Relaxed structures: I4/mcm Zr2Si(101) on Pm-3m YB6(110)

5 cells of Zr2Si(101) on 6 of YB6(110), with [10-1] along [001]; the film is strained by +4.8% and −3.5% in the plane and −0.6% along its normal. The learned potential PET-MAD placed the film on the substrate, for up to three pairs of terminations. DFT then relaxed up to 6 Å on each side of the interface, with the rest of the substrate held and the rest of the film rigid, and the same atoms of each slab alone.

The interface (144 B, 30 Si, 24 Y and 60 Zr atoms), relaxed in r2SCAN+rVV10:
258
Lattice="-8.1717 0 0 -4.0859 -17.3349 0 0 0 35.84" pbc="T T F"
B -11.506 -14.451 6.875
B -7.421 -14.451 6.875
B -8.945 -14.449 6.878
B -4.859 -14.449 6.878
B -8.945 -8.671 6.878
B -7.421 -8.672 6.875
B -4.859 -8.671 6.878
B -3.335 -8.672 6.875
B -7.421 -2.894 6.875
B -4.859 -2.893 6.878
B -3.335 -2.894 6.875
B -0.773 -2.893 6.878
Y -8.186 -17.323 7.137
Y -4.1 -17.323 7.137
Y -8.186 -11.545 7.137
Y -4.1 -11.545 7.137
Y -8.186 -5.767 7.137
Y -4.1 -5.767 7.137
B -10.226 -15.362 7.417
B -6.14 -15.362 7.417
B -10.226 -13.536 7.419
B -6.14 -13.536 7.419
B -10.226 -9.584 7.417
B -6.14 -9.584 7.417
B -6.14 -7.758 7.419
B -2.054 -7.758 7.419
B -6.14 -3.805 7.417
B -2.054 -3.805 7.417
B -6.14 -1.98 7.419
B -2.054 -1.98 7.419
B -10.223 -16.447 8.678
B -6.137 -16.447 8.678
B -10.224 -12.449 8.677
B -6.138 -12.449 8.677
B -10.223 -10.668 8.678
B -6.137 -10.668 8.678
B -6.138 -6.671 8.677
B -2.052 -6.671 8.677
B -6.137 -4.89 8.678
B -2.051 -4.89 8.678
B -6.138 -0.892 8.677
B -2.052 -0.892 8.677
Y -8.144 -14.457 9.508
Y -4.058 -14.457 9.508
Y -8.144 -8.679 9.508
Y -4.058 -8.679 9.508
Y -8.144 -2.901 9.508
Y -4.058 -2.901 9.508
B -8.996 -11.557 9.591
B -7.363 -11.557 9.592
B -4.91 -11.557 9.591
B -3.277 -11.557 9.592
B -8.996 -5.779 9.591
B -7.363 -5.779 9.592
B -4.91 -5.779 9.591
B -3.277 -5.779 9.592
B -7.363 -0.001 9.592
B -4.91 -0.001 9.591
B -3.277 -0.001 9.592
B -0.824 -0.001 9.591
B -10.22 -16.459 10.425
B -6.135 -16.459 10.425
B -10.219 -12.434 10.425
B -6.133 -12.434 10.425
B -10.22 -10.681 10.425
B -6.135 -10.681 10.425
B -6.133 -6.655 10.425
B -2.048 -6.655 10.425
B -6.135 -4.903 10.425
B -2.049 -4.903 10.425
B -6.133 -0.877 10.425
B -2.048 -0.877 10.425
B -10.215 -15.316 11.572
B -6.129 -15.316 11.572
B -10.215 -13.575 11.572
B -6.129 -13.575 11.572
B -10.215 -9.538 11.572
B -6.129 -9.538 11.572
B -6.129 -7.797 11.572
B -2.043 -7.797 11.572
B -6.129 -3.76 11.572
B -2.043 -3.76 11.572
B -6.129 -2.019 11.572
B -2.043 -2.019 11.572
Y -4.088 -11.55 12.304
Y -4.149 -5.759 12.315
Y -0.041 -0.013 12.31
B -8.984 -14.451 12.442
B -7.359 -14.434 12.43
B -4.898 -14.444 12.442
Y -8.16 -11.547 12.412
B -7.362 -8.666 12.424
B -4.899 -8.653 12.401
B -3.271 -8.654 12.425
Y -8.129 -5.74 12.38
B -3.273 -2.889 12.449
Y -4.048 -0.035 12.366
B -11.43 -14.466 12.476
B -8.992 -8.654 12.451
B -7.356 -2.887 12.461
B -4.906 -2.899 12.462
B -0.818 -2.915 12.451
B -6.159 -15.309 13.291
B -6.136 -13.546 13.304
B -10.222 -9.563 13.28
B -6.117 -9.502 13.279
B -6.143 -7.788 13.27
B -6.135 -3.785 13.345
B -2.077 -3.806 13.307
B -2.026 -2.058 13.341
B -10.163 -15.35 13.361
B -10.186 -13.6 13.35
B -2.058 -7.814 13.367
B -6.124 -2.015 13.351
B -6.099 -16.5 14.383
B -6.107 -12.334 14.412
B -10.207 -10.729 14.418
B -6.059 -10.614 14.433
B -6.162 -6.671 14.426
B -10.16 -12.449 14.532
B -6.14 -4.972 14.508
B -2.131 -4.966 14.48
B -1.933 -0.876 14.461
B -10.057 -16.495 14.587
B -2.074 -6.687 14.606
B -6.05 -0.891 14.575
Y -4.173 -14.24 15.087
Y -4.074 -8.842 15.072
B -4.764 -17.244 15.247
B -8.93 -11.471 15.312
B -4.854 -11.481 15.319
B -7.313 -11.428 15.294
Y -4.227 -3.234 15.287
Y -8.137 -2.743 15.282
Y -8.043 -14.348 15.436
B -3.213 -11.553 15.376
Y -8.287 -8.556 15.374
B -7.392 -5.855 15.364
B -4.946 -5.928 15.427
B -9.017 -5.734 15.352
B -3.137 -0.072 15.415
B -11.307 -17.296 15.485
B -3.3 -5.835 15.497
B -4.771 -0.081 15.464
B -5.979 -16.355 16.092
B -6.102 -12.331 16.133
B -10.159 -10.537 16.147
B -6.064 -10.49 16.211
B -6.146 -6.996 16.197
B -2.054 -4.711 16.219
B -1.776 -0.732 16.229
B -10.078 -12.349 16.326
B -6.166 -5.077 16.292
B -10.047 -16.439 16.404
B -5.969 -1.039 16.353
B -2.004 -6.528 16.467
B -6.046 -8.623 16.779
B -5.864 -15.066 17.009
B -2.311 -9.195 17.048
B -2.082 -3.292 17.12
B -6.116 -13.503 17.256
B -5.701 -2.414 17.405
B -1.233 -1.758 17.354
B -9.655 -15.068 17.454
B -9.969 -13.431 17.602
B -5.972 -4.041 17.568
B -9.666 -7.574 17.717
Zr -8.279 -5.32 17.825
Zr -7.825 -11.629 17.863
B -5.833 -9.849 17.857
Zr -3.678 -1.278 17.909
Zr -4.015 -8.114 18.235
Zr -3.911 -14.99 18.263
Zr -3.066 -11.41 18.448
Si -5.675 -5.854 18.693
Zr -3.172 -4.817 18.694
Zr -7.3 -1.198 18.669
Si -9.613 -16.447 18.837
Zr -7.287 -14.94 18.846
Si -9.606 -9.281 18.827
Zr -7.232 -8.084 18.829
Si -5.378 -12.758 18.948
Si -1.366 -2.792 18.932
Zr -5.731 -3.465 20.031
Zr -9.806 -13.902 20.1
Zr -5.685 -10.41 20.203
Zr -1.61 -0.124 20.167
Zr -9.802 -6.958 20.301
Si -3.172 -2.52 20.524
Si -11.333 -16.361 20.601
Si -7.221 -12.791 20.597
Si -3.166 -9.378 20.601
Si -7.235 -5.886 20.595
Zr -8.806 -10.53 20.996
Zr -4.746 -7.031 21.015
Zr -4.67 -0.187 21.013
Zr -4.707 -14.04 21.121
Zr -8.79 -3.672 21.137
Zr -7.281 -15.218 22.246
Zr -3.19 -11.738 22.235
Zr -3.209 -4.823 22.242
Zr -7.292 -1.361 22.219
Zr -7.296 -8.264 22.25
Si -4.794 -16.38 22.648
Si -8.871 -12.883 22.627
Si -4.807 -2.507 22.62
Si -4.791 -9.405 22.67
Si -8.876 -5.955 22.709
Zr -10.431 -15.228 23.027
Zr -6.354 -11.747 23.037
Zr -2.259 -8.29 23.022
Zr -6.353 -4.82 23.04
Zr -2.275 -1.368 22.996
Zr -4.829 -13.981 24.308
Zr -8.915 -10.514 24.308
Zr -4.829 -7.047 24.308
Zr -8.915 -3.58 24.308
Zr -4.829 -0.113 24.308
Si -6.391 -16.331 24.695
Si -10.476 -12.864 24.695
Si -6.391 -9.397 24.695
Si -2.305 -5.93 24.695
Si -6.391 -2.463 24.695
Zr -7.96 -13.999 25.085
Zr -3.874 -10.532 25.085
Zr -7.96 -7.065 25.085
Zr -3.874 -3.598 25.085
Zr -7.96 -0.131 25.085
Zr -10.533 -15.203 26.371
Zr -6.447 -11.736 26.371
Zr -2.362 -8.269 26.371
Zr -6.447 -4.802 26.371
Zr -2.362 -1.335 26.371
Si -8.008 -16.331 26.748
Si -3.922 -12.864 26.748
Si -8.008 -9.396 26.748
Si -3.922 -5.929 26.748
Si -8.008 -2.462 26.748
Zr -5.471 -15.244 27.172
Zr -9.557 -11.777 27.172
Zr -5.471 -8.31 27.172
Zr -1.386 -4.843 27.172
Zr -5.471 -1.376 27.172
Zr -7.962 -14.023 28.34
Zr -3.876 -10.556 28.34
Zr -7.962 -7.089 28.34
Zr -3.876 -3.622 28.34
Zr -7.962 -0.155 28.34
Si -9.551 -16.277 28.822
Si -5.465 -12.81 28.822
Si -9.551 -9.343 28.822
Si -5.465 -5.876 28.822
Si -1.379 -2.409 28.822
Zr -11.168 -14.008 29.053
Zr -7.082 -10.541 29.053
Zr -2.997 -7.074 29.053
Zr -7.082 -3.607 29.053
Zr -2.996 -0.141 29.053

The strained slab of I4/mcm Zr2Si(101) alone (30 Si and 60 Zr atoms), relaxed in r2SCAN+rVV10:
90
Lattice="-8.1717 0 0 -4.0859 -17.3349 0 0 0 24" pbc="T T F"
Zr -4.141 -15.281 6.613
Zr -8.227 -11.814 6.613
Zr -4.141 -8.347 6.612
Zr -8.227 -4.879 6.612
Zr -4.141 -1.413 6.612
Si -9.788 -16.398 6.853
Si -5.702 -12.931 6.853
Si -9.788 -9.464 6.853
Si -5.702 -5.997 6.853
Si -1.616 -2.53 6.853
Zr -7.307 -15.191 7.318
Zr -3.221 -11.725 7.318
Zr -7.307 -8.257 7.318
Zr -3.221 -4.79 7.318
Zr -7.307 -1.323 7.318
Zr -9.798 -13.982 8.493
Zr -5.713 -10.515 8.493
Zr -9.799 -7.048 8.493
Zr -5.713 -3.581 8.493
Zr -1.627 -0.114 8.493
Si -11.339 -16.364 8.928
Si -7.253 -12.897 8.928
Si -3.167 -9.43 8.928
Si -7.253 -5.963 8.927
Si -3.167 -2.496 8.928
Zr -4.733 -14.026 9.291
Zr -8.819 -10.559 9.291
Zr -4.733 -7.092 9.291
Zr -8.819 -3.625 9.291
Zr -4.733 -0.158 9.291
Zr -7.332 -15.234 10.589
Zr -3.246 -11.767 10.59
Zr -7.332 -8.3 10.59
Zr -3.246 -4.833 10.589
Zr -7.332 -1.367 10.589
Si -4.805 -16.361 10.97
Si -8.891 -12.894 10.97
Si -4.805 -9.427 10.97
Si -8.891 -5.96 10.969
Si -4.805 -2.493 10.969
Zr -10.462 -15.241 11.361
Zr -6.376 -11.774 11.361
Zr -2.29 -8.307 11.361
Zr -6.376 -4.84 11.361
Zr -2.29 -1.373 11.361
Zr -4.845 -13.993 12.636
Zr -8.931 -10.526 12.636
Zr -4.845 -7.059 12.636
Zr -8.931 -3.592 12.636
Zr -4.845 -0.125 12.636
Si -6.407 -16.343 13.023
Si -10.493 -12.876 13.023
Si -6.407 -9.409 13.023
Si -2.321 -5.942 13.023
Si -6.407 -2.475 13.023
Zr -7.976 -14.011 13.412
Zr -3.89 -10.544 13.412
Zr -7.976 -7.077 13.412
Zr -3.89 -3.61 13.412
Zr -7.976 -0.143 13.412
Zr -10.549 -15.215 14.699
Zr -6.464 -11.748 14.699
Zr -2.378 -8.281 14.699
Zr -6.464 -4.814 14.699
Zr -2.378 -1.347 14.699
Si -8.024 -16.343 15.075
Si -3.938 -12.876 15.075
Si -8.024 -9.409 15.075
Si -3.938 -5.942 15.075
Si -8.024 -2.475 15.075
Zr -5.487 -15.257 15.5
Zr -9.573 -11.79 15.5
Zr -5.487 -8.323 15.5
Zr -1.402 -4.856 15.5
Zr -5.487 -1.389 15.5
Zr -7.978 -14.035 16.667
Zr -3.892 -10.568 16.667
Zr -7.978 -7.101 16.667
Zr -3.892 -3.634 16.667
Zr -7.978 -0.167 16.667
Si -9.567 -16.289 17.15
Si -5.481 -12.822 17.15
Si -9.567 -9.355 17.15
Si -5.481 -5.888 17.15
Si -1.395 -2.421 17.15
Zr -11.184 -14.021 17.381
Zr -7.098 -10.554 17.381
Zr -3.013 -7.087 17.381
Zr -7.098 -3.62 17.381
Zr -3.013 -0.153 17.381

The interface (144 B, 30 Si, 24 Y and 60 Zr atoms), relaxed in r2SCAN+rVV10:
258
Lattice="-8.1717 0 0 -4.0859 -17.3349 0 0 0 36" pbc="T T F"
B -10.216 -15.178 6.563
B -6.13 -15.178 6.563
B -10.222 -13.712 6.557
B -6.136 -13.712 6.557
B -10.216 -9.4 6.563
B -6.13 -9.4 6.563
B -6.136 -7.934 6.557
B -2.05 -7.934 6.557
B -6.13 -3.621 6.563
B -2.044 -3.621 6.563
B -6.136 -2.156 6.557
B -2.05 -2.156 6.557
B -10.215 -16.49 7.446
B -6.129 -16.49 7.446
B -10.217 -12.401 7.442
B -6.131 -12.401 7.442
B -10.215 -10.712 7.446
B -6.129 -10.712 7.446
B -6.131 -6.623 7.442
B -2.046 -6.623 7.442
B -6.129 -4.934 7.446
B -2.043 -4.934 7.446
B -6.131 -0.845 7.442
B -2.046 -0.845 7.442
Y -8.182 -14.434 8.155
Y -4.096 -14.434 8.155
Y -8.182 -8.655 8.155
Y -4.096 -8.655 8.155
Y -8.182 -2.877 8.155
Y -4.096 -2.877 8.155
B -8.99 -11.557 8.359
B -7.354 -11.558 8.36
B -4.904 -11.557 8.359
B -3.269 -11.558 8.36
B -8.99 -5.779 8.359
B -7.354 -5.78 8.36
B -4.904 -5.779 8.359
B -3.269 -5.78 8.36
B -7.354 -0.002 8.36
B -4.904 -0.001 8.359
B -3.269 -0.002 8.36
B -0.818 -0.001 8.359
B -10.215 -16.476 9.227
B -6.13 -16.476 9.227
B -10.214 -12.419 9.228
B -6.128 -12.419 9.228
B -10.215 -10.697 9.227
B -6.13 -10.697 9.227
B -6.128 -6.64 9.228
B -2.042 -6.64 9.228
B -6.13 -4.919 9.227
B -2.044 -4.919 9.227
B -6.128 -0.862 9.228
B -2.042 -0.862 9.228
B -10.214 -15.313 10.365
B -6.128 -15.313 10.365
B -10.214 -13.579 10.367
B -6.129 -13.579 10.367
B -10.214 -9.535 10.365
B -6.129 -9.535 10.365
B -6.129 -7.8 10.367
B -2.043 -7.8 10.367
B -6.128 -3.757 10.365
B -2.043 -3.757 10.365
B -6.129 -2.022 10.367
B -2.043 -2.022 10.367
Y -8.169 -17.314 11.043
Y -4.083 -17.314 11.043
Y -8.169 -11.536 11.043
Y -4.083 -11.536 11.043
Y -8.169 -5.758 11.043
Y -4.083 -5.758 11.043
B -11.443 -14.445 11.232
B -8.987 -14.445 11.233
B -7.357 -14.445 11.232
B -4.901 -14.445 11.233
B -8.987 -8.667 11.233
B -7.357 -8.667 11.232
B -4.901 -8.667 11.233
B -3.271 -8.667 11.232
B -7.357 -2.889 11.232
B -4.901 -2.889 11.233
B -3.271 -2.889 11.232
B -0.815 -2.889 11.233
B -10.223 -15.292 12.111
B -6.114 -15.288 12.099
B -10.221 -13.545 12.137
B -6.119 -13.548 12.101
B -10.209 -9.556 12.13
B -6.12 -9.532 12.129
B -6.121 -7.812 12.105
B -2.045 -7.839 12.115
B -6.116 -3.768 12.108
B -2.059 -3.781 12.085
B -6.123 -2.01 12.096
B -2.046 -2.022 12.092
B -6.102 -16.427 13.236
B -2.072 -4.97 13.198
B -6.107 -0.845 13.234
B -2.036 -0.842 13.2
B -10.211 -16.435 13.258
B -6.086 -12.41 13.29
B -6.081 -10.665 13.334
B -6.107 -6.672 13.264
B -2.042 -6.707 13.274
B -6.091 -4.939 13.258
B -10.199 -12.413 13.375
B -10.187 -10.668 13.373
Y -8.171 -14.489 13.969
B -8.98 -5.782 14.047
Y -8.126 -2.819 13.994
B -11.421 -17.328 14.108
B -8.974 -17.292 14.091
B -7.339 -17.291 14.053
B -7.341 -5.799 14.095
B -3.26 -5.834 14.139
Y -4.104 -2.912 14.063
B -0.797 0.001 14.062
B -4.854 -11.557 14.191
B -8.963 -11.536 14.244
B -7.304 -11.546 14.193
B -4.896 -5.826 14.164
B -3.224 -11.526 14.292
Y -3.985 -14.565 14.468
Y -8.12 -8.653 14.681
Y -3.983 -8.609 14.711
B -2.039 -4.893 14.915
B -2.056 -0.864 14.92
B -6.088 -16.463 14.987
B -10.212 -16.43 15.024
B -6.052 -12.492 15.037
B -6.148 -6.71 15.036
B -1.965 -6.642 15.039
B -6.135 -4.912 15.006
B -6.093 -0.878 14.975
B -6.042 -10.697 15.117
B -10.227 -12.486 15.17
B -10.165 -10.602 15.204
B -2.041 -3.745 16.09
B -2.081 -1.975 16.125
B -6.156 -3.77 16.234
B -6.103 -1.975 16.233
B -6.122 -15.445 16.312
B -6.109 -13.655 16.285
B -6.131 -7.794 16.327
B -10.244 -15.484 16.428
B -5.999 -9.633 16.444
B -1.874 -7.573 16.439
B -7.504 -14.537 16.462
B -10.273 -13.625 16.503
B -10.113 -9.375 16.528
Y -8.261 -5.332 16.537
B -3.352 -2.91 16.542
B -0.777 -2.833 16.566
Y -8.221 -0.306 16.592
Y -4.035 -0.069 16.598
Y -8.133 -11.754 16.673
B -4.846 -2.935 16.744
B -7.429 -2.826 16.664
Y -4.09 -5.573 16.801
Y -4.196 -12.018 16.898
B -8.94 -14.559 17.111
B -11.471 -14.616 17.239
B -4.938 -14.611 17.152
B -7.239 -8.829 17.223
B -4.859 -8.517 17.245
B -3.173 -8.298 17.24
B -8.849 -8.486 17.475
Zr -2.17 -2.942 18.531
Zr -6.869 -14.029 18.657
Zr -6.795 -7.07 18.724
Zr -10.447 -16.571 18.814
Zr -2.48 -10.091 18.816
Zr -6.053 -2.82 18.766
Si -4.171 -7.856 19.131
Si -4.217 -14.583 19.179
Zr -9.972 -13.443 19.182
Zr -5.855 -10.052 19.17
Zr -1.748 -6.725 19.172
Si -8.152 -4.574 19.31
Si -4.081 -0.854 19.309
Si -8.176 -11.432 19.382
Zr -5.69 -16.985 19.541
Zr -4.332 -12.299 20.728
Zr -8.39 -8.955 20.718
Zr -4.315 -5.469 20.657
Zr -8.352 -15.868 20.846
Zr -8.333 -2.016 20.807
Si -5.835 -7.893 21.144
Si -1.732 -4.434 21.062
Si -5.801 -0.913 21.092
Si -5.839 -14.739 21.173
Si -9.908 -11.35 21.175
Zr -11.494 -15.9 21.543
Zr -3.318 -8.996 21.52
Zr -3.284 -2.08 21.539
Zr -7.376 -5.574 21.614
Zr -7.403 -12.497 21.656
Zr -5.85 -17.151 22.789
Zr -9.964 -13.665 22.827
Zr -5.881 -10.234 22.801
Zr -1.797 -6.76 22.77
Zr -5.865 -3.272 22.789
Si -7.445 -14.818 23.242
Si -3.361 -11.329 23.198
Si -7.454 -7.901 23.19
Si -3.366 -4.426 23.152
Si -7.434 -0.932 23.207
Zr -4.921 -6.747 23.54
Zr -0.833 -3.303 23.548
Zr -9.005 -17.17 23.592
Zr -4.917 -13.658 23.576
Zr -9.01 -10.222 23.586
Zr -11.574 -15.914 24.858
Zr -7.488 -12.447 24.858
Zr -3.402 -8.98 24.858
Zr -7.488 -5.513 24.858
Zr -3.402 -2.046 24.858
Si -9.05 -14.798 25.245
Si -4.964 -11.331 25.245
Si -9.05 -7.864 25.245
Si -4.964 -4.397 25.245
Si -0.878 -0.93 25.245
Zr -6.534 -15.933 25.634
Zr -10.62 -12.466 25.634
Zr -6.534 -8.999 25.634
Zr -2.448 -5.532 25.634
Zr -6.534 -2.065 25.634
Zr -9.107 -17.136 26.921
Zr -5.021 -13.669 26.921
Zr -9.107 -10.202 26.921
Zr -5.021 -6.735 26.921
Zr -0.935 -3.268 26.921
Si -10.667 -14.797 27.297
Si -6.582 -11.33 27.297
Si -2.496 -7.863 27.297
Si -6.582 -4.396 27.297
Si -2.496 -0.929 27.297
Zr -12.217 -17.178 27.721
Zr -8.131 -13.711 27.721
Zr -4.045 -10.244 27.721
Zr -8.131 -6.777 27.721
Zr -4.045 -3.31 27.721
Zr -6.535 -15.957 28.889
Zr -10.621 -12.49 28.889
Zr -6.535 -9.023 28.889
Zr -2.45 -5.556 28.889
Zr -6.535 -2.089 28.889
Si -4.039 -14.744 29.372
Si -8.125 -11.277 29.372
Si -4.039 -7.81 29.372
Si -8.125 -4.343 29.372
Si -4.039 -0.876 29.372
Zr -9.742 -15.942 29.603
Zr -5.656 -12.475 29.603
Zr -9.742 -9.008 29.603
Zr -5.656 -5.541 29.603
Zr -1.57 -2.074 29.603
